Relaxed structures: P-3m1 MgAl2C2(0001) on R-3 CaPdF6(01-12)

6 cells of MgAl2C2(0001) on 2 of CaPdF6(01-12), with [1-100] along [01-1-1]; the film is strained by +0.2% and −2.2% in the plane and +0.6% along its normal. The learned potential PET-MAD placed the film on the substrate, for up to three pairs of terminations. DFT then relaxed up to 6 Å on each side of the interface, with the rest of the substrate held and the rest of the film rigid, and the same atoms of each slab alone.

The interface (48 Al, 48 C, 10 Ca, 60 F, 24 Mg and 10 Pd atoms), relaxed in r2SCAN+rVV10:
200
Lattice="0 5.7043 0 -10.1161 0 0 0 0 56" pbc="T T F"
F -6.681 5.679 7.109
F -1.623 5.679 7.109
F -9.078 0.579 8.126
F -4.02 0.579 8.126
F -8.258 3.657 8.101
F -3.2 3.657 8.101
Pd -7.537 5.327 8.742
Pd -2.479 5.327 8.742
Ca -10.022 2.443 8.869
Ca -4.964 2.443 8.869
F -6.835 1.287 9.385
F -1.777 1.287 9.385
F -6.002 4.363 9.353
F -0.944 4.363 9.353
F -8.384 4.961 10.457
F -3.326 4.961 10.457
F -9.229 2.137 10.899
F -4.171 2.137 10.899
F -5.749 0.155 11.944
F -0.691 0.155 11.944
F -6.587 2.762 11.894
F -1.529 2.762 11.894
Pd -5.058 1.829 12.567
Pd 0 1.829 12.567
Ca -7.587 4.681 12.567
Ca -2.529 4.681 12.567
F -8.572 0.909 13.226
F -3.514 0.909 13.226
F -9.428 3.507 13.179
F -4.369 3.507 13.179
F -5.913 1.52 14.251
F -0.855 1.52 14.251
F -6.732 4.38 14.645
F -1.674 4.38 14.645
F -8.276 2.394 15.717
F -3.218 2.394 15.717
F -9.131 4.991 15.669
F -4.073 4.991 15.669
Ca -5.058 1.219 16.329
Ca 0 1.219 16.329
Pd -7.587 4.071 16.329
Pd -2.529 4.071 16.329
F -6.899 0.045 16.942
F -1.84 0.045 16.942
F -6.043 3.152 16.989
F -0.985 3.152 16.989
F -8.442 3.762 18.014
F -3.384 3.762 18.014
F -9.261 0.919 18.408
F -4.203 0.919 18.408
F -6.602 1.529 19.432
F -1.544 1.529 19.432
F -5.747 4.636 19.48
F -0.689 4.636 19.48
Pd -5.066 0.596 20.069
Pd 0 0.612 20.07
Ca -2.519 3.462 20.125
Ca -7.565 3.443 20.221
F -9.435 2.288 20.694
F -8.549 5.413 20.69
F -3.525 5.399 20.713
F -4.402 2.267 20.759
F -6.012 0.177 21.674
F -0.894 0.378 21.728
F -2.193 3.662 22.343
F -7.017 2.648 22.675
F -9.424 4.012 22.901
F -4.422 4.627 23.651
Ca -6.057 0.624 23.792
Pd -3.305 3.013 23.788
Ca -0.345 0.148 23.862
F -8.235 0.519 23.887
F -2.234 1.404 23.872
Pd -8.182 3.295 24.154
F -4.306 2.114 25.416
F -1.865 4.893 25.475
F -0.164 1.765 25.565
F -7.045 2.229 25.552
F -9.216 4.458 25.593
F -6.001 4.97 25.605
Al -0.491 1.941 27.234
Al -3.947 1.995 27.156
Al -2.195 4.824 27.152
Al -7.275 2.003 27.3
Al -8.978 4.798 27.308
Al -5.63 4.833 27.262
C -3.901 0.068 27.897
C -2.221 2.889 27.889
C -7.324 0.089 28.034
C -5.587 2.937 28.048
C -0.534 0.041 28.059
C -8.956 2.899 28.084
Mg -2.246 1.004 29.316
Mg -3.883 3.866 29.326
Mg -8.98 1.028 29.409
Mg -5.568 1.038 29.37
Mg -7.273 3.896 29.411
Mg -0.572 3.851 29.369
C -3.911 2.035 31.084
C -0.54 2.045 31.099
C -7.281 2.053 31.114
C -8.967 4.904 31.113
C -5.599 4.9 31.094
C -2.229 4.884 31.081
Al -7.278 0.131 31.476
Al -3.909 0.115 31.473
Al -0.549 0.12 31.459
Al -8.972 2.98 31.468
Al -5.587 2.977 31.465
Al -2.23 2.963 31.476
Al -7.283 2.046 33.257
Al -3.911 2.046 33.257
Al -0.539 2.046 33.257
Al -8.969 4.898 33.257
Al -5.597 4.898 33.257
Al -2.225 4.898 33.257
C -7.283 0.129 33.727
C -3.911 0.129 33.727
C -0.539 0.129 33.727
C -8.969 2.981 33.727
C -5.597 2.981 33.727
C -2.225 2.981 33.727
Mg -8.969 1.092 35.285
Mg -5.597 1.092 35.285
Mg -2.225 1.092 35.285
Mg -7.283 3.944 35.285
Mg -3.911 3.944 35.285
Mg -0.539 3.944 35.285
C -7.283 2.055 36.843
C -3.911 2.055 36.843
C -0.539 2.055 36.843
C -8.969 4.907 36.843
C -5.597 4.907 36.843
C -2.225 4.907 36.843
Al -7.283 0.138 37.313
Al -3.911 0.138 37.313
Al -0.539 0.138 37.313
Al -8.969 2.99 37.313
Al -5.597 2.99 37.313
Al -2.225 2.99 37.313
Al -7.283 2.046 39.049
Al -3.911 2.046 39.049
Al -0.539 2.046 39.049
Al -8.969 4.898 39.049
Al -5.597 4.898 39.049
Al -2.225 4.898 39.049
C -7.283 0.129 39.52
C -3.911 0.129 39.52
C -0.539 0.129 39.52
C -8.969 2.981 39.52
C -5.597 2.981 39.52
C -2.225 2.981 39.52
Mg -8.969 1.092 41.077
Mg -5.597 1.092 41.077
Mg -2.225 1.092 41.077
Mg -7.283 3.944 41.077
Mg -3.911 3.944 41.077
Mg -0.539 3.944 41.077
C -7.283 2.055 42.636
C -3.911 2.055 42.636
C -0.539 2.055 42.636
C -8.969 4.907 42.636
C -5.597 4.907 42.636
C -2.225 4.907 42.636
Al -7.283 0.138 43.106
Al -3.911 0.138 43.106
Al -0.539 0.138 43.106
Al -8.969 2.99 43.106
Al -5.597 2.99 43.106
Al -2.225 2.99 43.106
Al -7.284 2.06 44.848
Al -3.912 2.06 44.848
Al -0.54 2.06 44.848
Al -8.97 4.912 44.848
Al -5.598 4.912 44.848
Al -2.226 4.912 44.848
C -7.283 0.143 45.313
C -3.911 0.143 45.313
C -0.539 0.143 45.313
C -8.969 2.995 45.313
C -5.597 2.995 45.313
C -2.225 2.995 45.313
Mg -8.969 1.137 46.873
Mg -5.597 1.137 46.873
Mg -2.224 1.137 46.873
Mg -7.283 3.989 46.873
Mg -3.911 3.989 46.873
Mg -0.538 3.989 46.873
C -7.284 2.13 48.456
C -3.912 2.13 48.456
C -0.54 2.13 48.456
C -8.97 4.982 48.456
C -5.598 4.982 48.456
C -2.226 4.982 48.456
Al -7.285 0.215 48.898
Al -3.913 0.215 48.898
Al -0.54 0.215 48.898
Al -8.97 3.067 48.898
Al -5.599 3.067 48.898
Al -2.227 3.067 48.898

The strained slab of P-3m1 MgAl2C2(0001) alone (48 Al, 48 C and 24 Mg atoms), relaxed in r2SCAN+rVV10:
120
Lattice="0 5.7043 0 -10.1161 0 0 0 0 34.56" pbc="T T F"
Al -7.274 1.959 6.57
Al -3.902 1.958 6.57
Al -0.53 1.959 6.57
Al -8.96 4.811 6.57
Al -5.588 4.811 6.57
Al -2.215 4.811 6.57
C -7.274 0.045 7.006
C -3.902 0.045 7.006
C -0.529 0.046 7.007
C -8.96 2.898 7.006
C -5.588 2.898 7.006
C -2.216 2.898 7.006
Mg -8.96 1.039 8.58
Mg -5.587 1.04 8.58
Mg -2.216 1.04 8.58
Mg -7.274 3.892 8.58
Mg -3.901 3.892 8.58
Mg -0.529 3.892 8.58
C -7.273 2.036 10.147
C -3.901 2.036 10.147
C -0.529 2.036 10.147
C -8.959 4.888 10.147
C -5.588 4.888 10.147
C -2.215 4.888 10.147
Al -7.273 0.119 10.613
Al -3.901 0.118 10.614
Al -0.529 0.118 10.613
Al -8.959 2.971 10.613
Al -5.587 2.971 10.613
Al -2.215 2.971 10.613
Al -7.273 2.039 12.357
Al -3.901 2.039 12.357
Al -0.529 2.039 12.357
Al -8.959 4.891 12.357
Al -5.587 4.891 12.357
Al -2.215 4.891 12.357
C -7.273 0.122 12.827
C -3.901 0.122 12.827
C -0.529 0.122 12.827
C -8.959 2.974 12.827
C -5.587 2.974 12.827
C -2.215 2.974 12.827
Mg -8.959 1.085 14.385
Mg -5.587 1.085 14.385
Mg -2.215 1.085 14.385
Mg -7.273 3.937 14.385
Mg -3.901 3.937 14.385
Mg -0.529 3.937 14.385
C -7.274 2.048 15.943
C -3.901 2.048 15.943
C -0.529 2.048 15.943
C -8.96 4.9 15.943
C -5.588 4.9 15.943
C -2.215 4.9 15.943
Al -7.273 0.131 16.413
Al -3.901 0.131 16.413
Al -0.529 0.131 16.413
Al -8.96 2.983 16.413
Al -5.587 2.983 16.413
Al -2.215 2.983 16.413
Al -7.273 2.039 18.149
Al -3.901 2.039 18.149
Al -0.529 2.039 18.149
Al -8.959 4.891 18.149
Al -5.587 4.891 18.149
Al -2.215 4.891 18.149
C -7.273 0.122 18.62
C -3.901 0.122 18.62
C -0.529 0.122 18.62
C -8.959 2.974 18.62
C -5.587 2.974 18.62
C -2.215 2.974 18.62
Mg -8.959 1.085 20.177
Mg -5.587 1.085 20.177
Mg -2.215 1.085 20.177
Mg -7.273 3.937 20.177
Mg -3.901 3.937 20.177
Mg -0.529 3.937 20.177
C -7.274 2.048 21.736
C -3.901 2.048 21.736
C -0.529 2.048 21.736
C -8.96 4.9 21.736
C -5.588 4.9 21.736
C -2.215 4.9 21.736
Al -7.273 0.131 22.206
Al -3.901 0.131 22.206
Al -0.529 0.131 22.206
Al -8.96 2.983 22.206
Al -5.587 2.983 22.206
Al -2.215 2.983 22.206
Al -7.274 2.053 23.948
Al -3.902 2.053 23.948
Al -0.53 2.053 23.948
Al -8.96 4.905 23.948
Al -5.588 4.905 23.948
Al -2.216 4.905 23.948
C -7.273 0.136 24.413
C -3.901 0.136 24.413
C -0.529 0.136 24.413
C -8.959 2.988 24.413
C -5.587 2.988 24.413
C -2.215 2.988 24.413
Mg -8.959 1.13 25.973
Mg -5.587 1.13 25.973
Mg -2.215 1.13 25.973
Mg -7.273 3.982 25.973
Mg -3.901 3.982 25.973
Mg -0.529 3.982 25.973
C -7.274 2.123 27.555
C -3.902 2.123 27.555
C -0.53 2.123 27.555
C -8.96 4.975 27.555
C -5.588 4.975 27.555
C -2.216 4.975 27.555
Al -7.275 0.208 27.998
Al -3.903 0.208 27.998
Al -0.531 0.208 27.998
Al -8.961 3.06 27.998
Al -5.589 3.06 27.998
Al -2.217 3.06 27.998
